Relaxed structures: amorphous P0.7Zr0.3O2.35 on 4H-SiC

The learned potential PET-MAD made the insulator by melting and quenching. DFT then relaxed each cell, the stacks only partly.

A periodic stack with two interfaces, and hydrogen caps where the channel is cut (C120H24O80P20Si120Zr9), relaxed in r2SCAN:
373
Lattice="9.2284 5.328 0 -9.2284 5.328 0 0 0 46.521" pbc="T T T"
Si -1.569 2.628 0.017
Si 1.537 2.659 -0.001
Si -3.09 5.357 -0.002
Si 6.147 5.354 0.034
Si 4.654 7.949 0.008
Si -4.605 7.954 0.025
Si -1.527 8 0.034
Si -6.187 5.291 0.12
Si 1.542 7.987 0.058
Si 0.028 10.638 0.075
C -1.551 4.434 0.542
C 3.085 7.072 0.55
C -0.009 1.764 0.611
C -4.61 4.422 0.593
C 4.618 4.415 0.567
C 7.692 4.446 0.616
C -6.147 7.08 0.631
C 0.003 7.073 0.569
C 1.545 4.418 0.659
C -3.058 7.107 0.651
C 6.151 7.092 0.719
C 1.529 9.741 0.743
Si -0.003 1.776 2.513
Si 3.076 1.776 2.523
Si -4.609 4.433 2.515
Si -1.538 4.439 2.482
Si 1.54 4.438 2.507
Si 4.61 4.435 2.492
Si 7.69 4.444 2.522
Si -3.071 7.104 2.531
Si 0.002 7.092 2.495
Si 3.078 7.092 2.487
Si 6.152 7.102 2.553
Si 1.535 9.763 2.576
C -1.538 0.888 3.142
C 1.538 0.888 3.142
C -6.152 3.552 3.142
C -3.076 3.552 3.142
C 0 3.552 3.142
C 3.076 3.552 3.142
C 6.152 3.552 3.142
C -4.614 6.216 3.142
C -1.538 6.216 3.142
C 1.538 6.216 3.142
C 4.614 6.216 3.142
C 0 8.88 3.142
Si -1.538 0.888 5.036
Si 1.538 0.888 5.036
Si -6.152 3.552 5.036
Si -3.076 3.552 5.036
Si 0 3.552 5.036
Si 3.076 3.552 5.036
Si 6.152 3.552 5.036
Si -4.614 6.216 5.036
Si -1.538 6.216 5.036
Si 1.538 6.216 5.036
Si 4.614 6.216 5.036
Si 0 8.88 5.036
C -3.076 1.776 5.666
C 0 1.776 5.666
C 3.076 1.776 5.666
C -7.69 4.44 5.666
C -4.614 4.44 5.666
C -1.538 4.44 5.666
C 1.538 4.44 5.666
C 4.614 4.44 5.666
C 7.69 4.44 5.666
C -3.076 7.104 5.666
C 0 7.104 5.666
C 3.076 7.104 5.666
Si -3.076 1.776 7.554
Si 0 1.776 7.554
Si 3.076 1.776 7.554
Si -7.69 4.44 7.554
Si -4.614 4.44 7.554
Si -1.538 4.44 7.554
Si 1.538 4.44 7.554
Si 4.614 4.44 7.554
Si 7.69 4.44 7.554
Si -3.076 7.104 7.554
Si 0 7.104 7.554
Si 3.076 7.104 7.554
C 0 0 8.178
C -4.614 2.664 8.178
C -1.538 2.664 8.178
C 1.538 2.664 8.178
C 4.614 2.664 8.178
C -6.152 5.328 8.178
C -3.076 5.328 8.178
C 0 5.328 8.178
C 3.076 5.328 8.178
C 6.152 5.328 8.178
C -1.538 7.992 8.178
C 1.538 7.992 8.178
Si 0 0 10.071
Si -4.614 2.664 10.071
Si -1.538 2.664 10.071
Si 1.538 2.664 10.071
Si 4.614 2.664 10.071
Si -6.152 5.328 10.071
Si -3.076 5.328 10.071
Si 0 5.328 10.071
Si 3.076 5.328 10.071
Si 6.152 5.328 10.071
Si -1.538 7.992 10.071
Si 1.538 7.992 10.071
C -3.076 1.776 10.702
C 0 1.776 10.702
C 3.076 1.776 10.702
C -7.69 4.44 10.702
C -4.614 4.44 10.702
C -1.538 4.44 10.702
C 1.538 4.44 10.702
C 4.614 4.44 10.702
C 7.69 4.44 10.702
C -3.076 7.104 10.702
C 0 7.104 10.702
C 3.076 7.104 10.702
H -3.076 1.776 11.772
H 0 1.776 11.772
H 3.076 1.776 11.772
H -7.69 4.44 11.772
H -4.614 4.44 11.772
H -1.538 4.44 11.772
H 1.538 4.44 11.772
H 4.614 4.44 11.772
H 7.69 4.44 11.772
H -3.076 7.104 11.772
H 0 7.104 11.772
H 3.076 7.104 11.772
H -3.076 1.776 15.632
H 0 1.776 15.632
H 3.076 1.776 15.632
H -7.69 4.44 15.632
H -4.614 4.44 15.632
H -1.538 4.44 15.632
H 1.538 4.44 15.632
H 4.614 4.44 15.632
H 7.69 4.44 15.632
H -3.076 7.104 15.632
H 0 7.104 15.632
H 3.076 7.104 15.632
C -3.076 1.776 16.702
C 0 1.776 16.702
C 3.076 1.776 16.702
C -7.69 4.44 16.702
C -4.614 4.44 16.702
C -1.538 4.44 16.702
C 1.538 4.44 16.702
C 4.614 4.44 16.702
C 7.69 4.44 16.702
C -3.076 7.104 16.702
C 0 7.104 16.702
C 3.076 7.104 16.702
Si 0 0 17.333
Si -4.614 2.664 17.333
Si -1.538 2.664 17.333
Si 1.538 2.664 17.333
Si 4.614 2.664 17.333
Si -6.152 5.328 17.333
Si -3.076 5.328 17.333
Si 0 5.328 17.333
Si 3.076 5.328 17.333
Si 6.152 5.328 17.333
Si -1.538 7.992 17.333
Si 1.538 7.992 17.333
C 0 0 19.227
C -4.614 2.664 19.227
C -1.538 2.664 19.227
C 1.538 2.664 19.227
C 4.614 2.664 19.227
C -6.152 5.328 19.227
C -3.076 5.328 19.227
C 0 5.328 19.227
C 3.076 5.328 19.227
C 6.152 5.328 19.227
C -1.538 7.992 19.227
C 1.538 7.992 19.227
Si -3.076 1.776 19.85
Si 0 1.776 19.85
Si 3.076 1.776 19.85
Si -7.69 4.44 19.85
Si -4.614 4.44 19.85
Si -1.538 4.44 19.85
Si 1.538 4.44 19.85
Si 4.614 4.44 19.85
Si 7.69 4.44 19.85
Si -3.076 7.104 19.85
Si 0 7.104 19.85
Si 3.076 7.104 19.85
C -3.076 1.776 21.738
C 0 1.776 21.738
C 3.076 1.776 21.738
C -7.69 4.44 21.738
C -4.614 4.44 21.738
C -1.538 4.44 21.738
C 1.538 4.44 21.738
C 4.614 4.44 21.738
C 7.69 4.44 21.738
C -3.076 7.104 21.738
C 0 7.104 21.738
C 3.076 7.104 21.738
Si -1.538 0.888 22.368
Si 1.538 0.888 22.368
Si -6.152 3.552 22.368
Si -3.076 3.552 22.368
Si 0 3.552 22.368
Si 3.076 3.552 22.368
Si 6.152 3.552 22.368
Si -4.614 6.216 22.368
Si -1.538 6.216 22.368
Si 1.538 6.216 22.368
Si 4.614 6.216 22.368
Si 0 8.88 22.368
C -1.538 0.888 24.262
C 1.538 0.888 24.262
C -6.152 3.552 24.262
C -3.076 3.552 24.262
C 0 3.552 24.262
C 3.076 3.552 24.262
C 6.152 3.552 24.262
C -4.614 6.216 24.262
C -1.538 6.216 24.262
C 1.538 6.216 24.262
C 4.614 6.216 24.262
C 0 8.88 24.262
Si 0.004 1.774 24.886
Si -4.606 4.447 24.887
Si -1.536 4.441 24.872
Si 1.529 4.444 24.897
Si 4.62 4.447 24.91
Si 7.688 4.441 24.915
Si -7.699 4.45 24.895
Si -6.158 7.097 24.897
Si -3.081 7.109 24.879
Si 0.009 7.11 24.888
Si 3.078 7.1 24.881
Si 6.142 7.104 24.895
C -0.007 1.788 26.747
C -1.539 4.466 26.744
C 3.073 7.112 26.749
C -3.101 1.802 26.779
C 3.059 1.766 26.779
C -7.714 4.47 26.78
C -4.595 4.47 26.783
C 1.511 4.462 26.787
C 4.622 4.464 26.8
C 7.683 4.452 26.833
C -3.085 7.127 26.757
C 0.018 7.135 26.792
Si -1.539 2.686 27.34
Si -4.638 2.687 27.373
Si 1.513 2.67 27.4
Si 4.59 2.673 27.399
Si -6.161 5.321 27.392
Si 3.065 5.341 27.407
Si -3.054 5.362 27.36
Si -0.021 5.353 27.376
Si -1.547 8 27.363
Si 1.571 8.029 27.374
Si -0.015 0.047 27.465
Si 6.149 5.372 27.472
O -1.529 2.676 28.944
O 4.466 2.649 29.001
O 1.573 2.726 29.014
O -4.884 2.83 29.014
O -6.143 5.005 29.032
O 3.011 5.244 29.019
O -2.798 5.528 29.036
O -1.547 7.715 29.033
O 1.817 8.16 29.016
O -0.134 0.192 29.092
O -0.292 5.536 29.055
O 6.303 5.563 29.095
P -1.553 6.267 29.633
P 3.081 8.875 29.695
Zr 3.042 3.558 30.082
Zr -1.527 1.152 30.175
O -1.561 6.34 31.118
O 3.093 8.84 31.137
O 4.808 4.175 31.166
O -1.772 2.994 31.399
O 2.869 1.978 31.726
O 2.063 4.258 31.983
O 7.588 5.861 32.245
O -3.353 4.691 32.549
P 5.223 3.995 32.58
P 2.599 3.063 32.721
P -2.247 3.641 32.666
O -2.837 8.412 32.813
O 5.367 5.445 33.214
Zr -2.146 6.362 33.197
O 3.998 3.453 33.435
O -1.189 4.437 33.455
P 6.768 6.171 33.473
O -2.796 2.388 33.571
O 0.316 9.533 33.751
O 1.79 2.624 33.988
O -0.58 7.165 34.176
P 0.021 8.495 34.725
O 7.173 5.709 34.824
O -3.481 6.651 34.754
O 1.443 7.983 35.431
P 2.258 2.968 35.496
O 2.478 4.372 35.748
O -5.746 7.28 35.656
P -4.131 7.332 35.941
O -0.844 8.897 35.952
O 1.065 2.24 36.193
O 5.544 3.427 36.181
O -6.327 4.346 36.712
Zr 7.044 4.833 36.799
P 2.126 8.391 36.762
O 3.228 7.232 36.928
O -0.996 1.206 36.985
O -4.033 6.448 37.171
P 0.335 1.669 37.484
O 5.329 6.054 37.601
O 1.117 8.269 37.887
O -8.009 5.825 37.973
O 3.09 2.731 38.135
P 3.967 6.443 38.066
Zr -5.733 5.914 38.198
O 3.016 5.272 38.369
O 0.224 2.705 38.557
O -1.325 9.71 38.556
O -4.393 4.325 38.845
P 3.288 3.84 39.194
O 3.948 7.355 39.37
Zr 0.387 9.516 39.403
O -6.676 4.228 39.59
O 4.593 3.96 39.843
P -5.252 3.586 39.85
O 2.022 3.87 40.089
O -5.566 6.499 40.084
O -1.439 3.425 40.486
O 0.762 0.586 40.607
Zr 0.534 2.62 40.641
O 0.499 7.884 40.769
O -0.73 5.757 40.998
O -5.085 3.755 41.315
Zr -6.49 5.83 41.593
P -1.418 4.393 41.659
P 0.301 6.71 41.689
O 1.957 2.333 42.237
O 1.476 5.959 42.238
O -0.163 3.777 42.419
O -2.565 4.767 42.462
O -1.515 9.518 42.727
O 6.206 7.034 42.774
O -7.601 4.435 42.892
O -0.461 7.213 43.005
O -2.936 7.42 43.025
O -4.997 6.094 43.062
P -1.601 8.225 43.362
Zr 1.573 4.135 43.57
P -3.951 6.65 43.928
P 6.177 7.067 44.212
P 1.554 9.745 44.359
O 0.194 5.098 44.831
O 2.965 5.077 44.806
O -1.791 2.448 44.905
O -4.298 2.497 44.893
O 1.545 2.647 44.922
O -3.252 5.618 44.863
O 6.154 5.625 44.922
O -4.528 7.758 44.883
O -1.583 8.134 44.918
O 1.529 8.285 44.922
O 0.291 10.471 44.94
O -6.427 5.114 44.999
Si 0.045 5.261 46.416
Si 3.049 5.26 46.404

A periodic stack with two interfaces, and hydrogen caps where the channel is cut (C120H24O80P20Si120Zr9), relaxed in r2SCAN:
373
Lattice="9.2284 5.328 0 -9.2284 5.328 0 0 0 45.2692" pbc="T T T"
Si -4.601 2.694 0.018
Si -1.528 2.702 -0.003
Si -0.025 5.312 0.032
Si -0.039 10.629 0.002
Si 4.619 2.679 0.053
Si 3.096 5.325 0.055
Si -1.579 8.015 0.064
Si 6.152 5.34 0.179
C 0.036 1.788 0.503
C 1.529 9.759 0.53
C -3.062 1.807 0.631
C -4.616 4.452 0.61
C 1.544 4.456 0.635
C -6.145 7.105 0.625
C -3.091 7.115 0.622
C -0.02 7.108 0.567
C 3.081 7.112 0.565
C -1.528 4.429 0.663
C 4.617 4.449 0.697
C 7.693 4.45 0.734
Si -3.073 1.79 2.532
Si 0.014 1.781 2.486
Si -4.614 4.443 2.496
Si -1.54 4.436 2.519
Si 1.537 4.439 2.522
Si -6.151 7.101 2.516
Si -3.081 7.102 2.511
Si -0.004 7.104 2.493
Si 3.073 7.108 2.493
Si 1.536 9.761 2.475
Si 4.614 4.438 2.558
Si -1.534 9.765 2.571
C -1.538 0.888 3.142
C 1.538 0.888 3.142
C -6.152 3.552 3.142
C -3.076 3.552 3.142
C 0 3.552 3.142
C 3.076 3.552 3.142
C 6.152 3.552 3.142
C -4.614 6.216 3.142
C -1.538 6.216 3.142
C 1.538 6.216 3.142
C 4.614 6.216 3.142
C 0 8.88 3.142
Si -1.538 0.888 5.036
Si 1.538 0.888 5.036
Si -6.152 3.552 5.036
Si -3.076 3.552 5.036
Si 0 3.552 5.036
Si 3.076 3.552 5.036
Si 6.152 3.552 5.036
Si -4.614 6.216 5.036
Si -1.538 6.216 5.036
Si 1.538 6.216 5.036
Si 4.614 6.216 5.036
Si 0 8.88 5.036
C -3.076 1.776 5.666
C 0 1.776 5.666
C 3.076 1.776 5.666
C -7.69 4.44 5.666
C -4.614 4.44 5.666
C -1.538 4.44 5.666
C 1.538 4.44 5.666
C 4.614 4.44 5.666
C 7.69 4.44 5.666
C -3.076 7.104 5.666
C 0 7.104 5.666
C 3.076 7.104 5.666
Si -3.076 1.776 7.554
Si 0 1.776 7.554
Si 3.076 1.776 7.554
Si -7.69 4.44 7.554
Si -4.614 4.44 7.554
Si -1.538 4.44 7.554
Si 1.538 4.44 7.554
Si 4.614 4.44 7.554
Si 7.69 4.44 7.554
Si -3.076 7.104 7.554
Si 0 7.104 7.554
Si 3.076 7.104 7.554
C 0 0 8.178
C -4.614 2.664 8.178
C -1.538 2.664 8.178
C 1.538 2.664 8.178
C 4.614 2.664 8.178
C -6.152 5.328 8.178
C -3.076 5.328 8.178
C 0 5.328 8.178
C 3.076 5.328 8.178
C 6.152 5.328 8.178
C -1.538 7.992 8.178
C 1.538 7.992 8.178
Si 0 0 10.071
Si -4.614 2.664 10.071
Si -1.538 2.664 10.071
Si 1.538 2.664 10.071
Si 4.614 2.664 10.071
Si -6.152 5.328 10.071
Si -3.076 5.328 10.071
Si 0 5.328 10.071
Si 3.076 5.328 10.071
Si 6.152 5.328 10.071
Si -1.538 7.992 10.071
Si 1.538 7.992 10.071
C -3.076 1.776 10.702
C 0 1.776 10.702
C 3.076 1.776 10.702
C -7.69 4.44 10.702
C -4.614 4.44 10.702
C -1.538 4.44 10.702
C 1.538 4.44 10.702
C 4.614 4.44 10.702
C 7.69 4.44 10.702
C -3.076 7.104 10.702
C 0 7.104 10.702
C 3.076 7.104 10.702
H -3.076 1.776 11.772
H 0 1.776 11.772
H 3.076 1.776 11.772
H -7.69 4.44 11.772
H -4.614 4.44 11.772
H -1.538 4.44 11.772
H 1.538 4.44 11.772
H 4.614 4.44 11.772
H 7.69 4.44 11.772
H -3.076 7.104 11.772
H 0 7.104 11.772
H 3.076 7.104 11.772
H -3.076 1.776 15.632
H 0 1.776 15.632
H 3.076 1.776 15.632
H -7.69 4.44 15.632
H -4.614 4.44 15.632
H -1.538 4.44 15.632
H 1.538 4.44 15.632
H 4.614 4.44 15.632
H 7.69 4.44 15.632
H -3.076 7.104 15.632
H 0 7.104 15.632
H 3.076 7.104 15.632
C -3.076 1.776 16.702
C 0 1.776 16.702
C 3.076 1.776 16.702
C -7.69 4.44 16.702
C -4.614 4.44 16.702
C -1.538 4.44 16.702
C 1.538 4.44 16.702
C 4.614 4.44 16.702
C 7.69 4.44 16.702
C -3.076 7.104 16.702
C 0 7.104 16.702
C 3.076 7.104 16.702
Si 0 0 17.333
Si -4.614 2.664 17.333
Si -1.538 2.664 17.333
Si 1.538 2.664 17.333
Si 4.614 2.664 17.333
Si -6.152 5.328 17.333
Si -3.076 5.328 17.333
Si 0 5.328 17.333
Si 3.076 5.328 17.333
Si 6.152 5.328 17.333
Si -1.538 7.992 17.333
Si 1.538 7.992 17.333
C 0 0 19.227
C -4.614 2.664 19.227
C -1.538 2.664 19.227
C 1.538 2.664 19.227
C 4.614 2.664 19.227
C -6.152 5.328 19.227
C -3.076 5.328 19.227
C 0 5.328 19.227
C 3.076 5.328 19.227
C 6.152 5.328 19.227
C -1.538 7.992 19.227
C 1.538 7.992 19.227
Si -3.076 1.776 19.85
Si 0 1.776 19.85
Si 3.076 1.776 19.85
Si -7.69 4.44 19.85
Si -4.614 4.44 19.85
Si -1.538 4.44 19.85
Si 1.538 4.44 19.85
Si 4.614 4.44 19.85
Si 7.69 4.44 19.85
Si -3.076 7.104 19.85
Si 0 7.104 19.85
Si 3.076 7.104 19.85
C -3.076 1.776 21.738
C 0 1.776 21.738
C 3.076 1.776 21.738
C -7.69 4.44 21.738
C -4.614 4.44 21.738
C -1.538 4.44 21.738
C 1.538 4.44 21.738
C 4.614 4.44 21.738
C 7.69 4.44 21.738
C -3.076 7.104 21.738
C 0 7.104 21.738
C 3.076 7.104 21.738
Si -1.538 0.888 22.369
Si 1.538 0.888 22.369
Si -6.152 3.552 22.369
Si -3.076 3.552 22.369
Si 0 3.552 22.369
Si 3.076 3.552 22.369
Si 6.152 3.552 22.369
Si -4.614 6.216 22.369
Si -1.538 6.216 22.369
Si 1.538 6.216 22.369
Si 4.614 6.216 22.369
Si 0 8.88 22.369
C -1.538 0.888 24.262
C 1.538 0.888 24.262
C -6.152 3.552 24.262
C -3.076 3.552 24.262
C 0 3.552 24.262
C 3.076 3.552 24.262
C 6.152 3.552 24.262
C -4.614 6.216 24.262
C -1.538 6.216 24.262
C 1.538 6.216 24.262
C 4.614 6.216 24.262
C 0 8.88 24.262
Si -3.074 1.776 24.885
Si 0.008 1.777 24.895
Si -7.685 4.436 24.855
Si -4.619 4.427 24.917
Si -1.531 4.444 24.903
Si 1.531 4.434 24.925
Si 4.625 4.45 24.932
Si 7.684 4.435 24.875
Si -6.154 7.102 24.901
Si -3.085 7.095 24.912
Si -0.005 7.104 24.878
Si 3.069 7.106 24.867
C -0.023 7.113 26.728
C 3.044 7.097 26.736
C -1.55 9.755 26.738
C 1.56 9.753 26.682
C -3.066 1.788 26.782
C 0.007 1.764 26.785
C -1.525 4.442 26.801
C -6.15 7.1 26.763
C -3.11 7.078 26.813
C -4.628 4.386 26.852
C 1.514 4.425 26.86
C 4.642 4.487 26.9
Si 1.502 8.012 27.34
Si 0.026 10.596 27.299
Si -1.513 2.67 27.353
Si -6.181 5.318 27.405
Si -3.083 5.29 27.437
Si 3.028 5.355 27.38
Si 4.575 7.9 27.386
Si -1.569 7.985 27.373
Si 1.557 2.619 27.482
Si 4.586 2.658 27.46
Si -0.027 5.386 27.478
Si 6.261 5.376 27.456
O 0.109 10.45 28.874
O -6.328 5.329 29.005
O 4.511 7.402 29.048
O -1.579 8.007 28.991
O 1.445 7.985 28.965
O 1.626 2.483 29.119
O -1.541 2.641 29.054
O 4.442 2.725 29.059
O -3.028 5.114 29.058
O -0.128 5.634 29.087
O 2.834 5.577 29.062
O 6.678 5.673 29.112
P 3.826 6.363 30.011
P -1.883 1.414 30.055
Zr -0.078 7.437 30.113
Zr -7.821 5.854 30.248
Zr 3.289 3.158 30.633
Zr -2.744 4.222 30.746
O 4.514 5.264 30.73
O -0.678 1.013 30.846
O -2.884 2.12 30.971
O -4.802 4.066 31.027
O 3.095 7.257 31.098
O 1.869 9.383 31.36
O 2.476 1.611 31.48
O 1.731 4.243 31.474
O -0.823 4.05 31.635
P 3.224 8.763 31.682
O 0.355 6.264 31.75
O -1.11 8.396 31.771
O -2.936 5.878 31.897
O -4.393 7.949 31.89
P 0.449 4.787 32.025
P -3.764 6.868 32.725
O -5.781 3.389 33.189
P -1.338 8.354 33.254
O 0.637 4.693 33.62
O -2.724 7.645 33.62
O -4.686 6.113 33.674
O -1.341 9.719 33.938
O -0.336 7.57 34.143
Zr -5.868 4.752 34.771
O 0.367 2.664 34.916
P -0.065 4.217 34.924
O -1.491 4.427 35.051
O 1.709 9.225 35.217
O 3.204 4.999 35.251
O -6.968 6.468 35.447
Zr -0.207 9.024 35.606
P 0.875 1.544 35.885
O -0.143 0.443 35.992
O 0.784 4.868 36.094
O -4.762 4.062 36.328
P 2.351 5.165 36.41
O -2.174 8.503 36.472
O 2.249 6.7 36.875
O 0.894 2.3 37.266
O 5.861 5.208 37.288
O 0.456 8.276 37.511
P 6.387 3.725 37.687
O 2.664 4.427 37.702
O 4.862 7.352 37.695
P -4.806 3.58 37.785
P 1.73 7.663 38.008
O 2.842 8.787 38.069
O 5.187 3.003 38.278
P 5.522 6.179 38.501
O -6.218 6.997 38.48
P 1.522 1.861 38.687
O -4.111 4.297 38.835
O -1.822 9.3 38.793
O 0.729 0.641 39.079
O 6.784 6.567 39.209
Zr 3.495 3.582 39.361
O 4.515 5.46 39.383
O 1.69 7.011 39.358
O 1.421 3.062 39.612
Zr 8.357 5.177 40.062
O 0.114 8.943 40.597
O -0.764 1.677 41.395
O -5.835 6.612 41.398
O 3.718 7.458 41.418
Zr 1.378 7.717 41.394
O 3.479 3.826 41.535
O -3.022 2.651 41.632
O -0.987 4.173 41.625
O -7.043 4.364 41.594
O 1.309 5.403 41.608
O 7.164 4.557 41.686
O -0.67 6.739 41.836
O -4.605 4.468 41.883
P -5.978 5.312 42.041
P -1.508 2.769 42.062
P -4.497 2.946 42.121
P -0.085 5.41 42.169
P 3.253 3.656 42.987
P 7.449 4.475 43.128
O 1.956 2.92 43.545
O 1.494 7.839 43.519
O -4.499 2.643 43.636
O -1.487 2.653 43.596
O 8.797 5.143 43.614
O -2.889 5.309 43.638
O -6.127 5.432 43.617
O 4.448 2.891 43.664
O -0.012 5.075 43.687
O 3.204 5.072 43.674
O -1.755 8.361 43.694
O 6.279 5.266 43.792
Si 1.524 7.963 45.111
Si 1.612 2.709 45.223
Si -6.135 5.334 45.242
Si -3.044 5.331 45.173
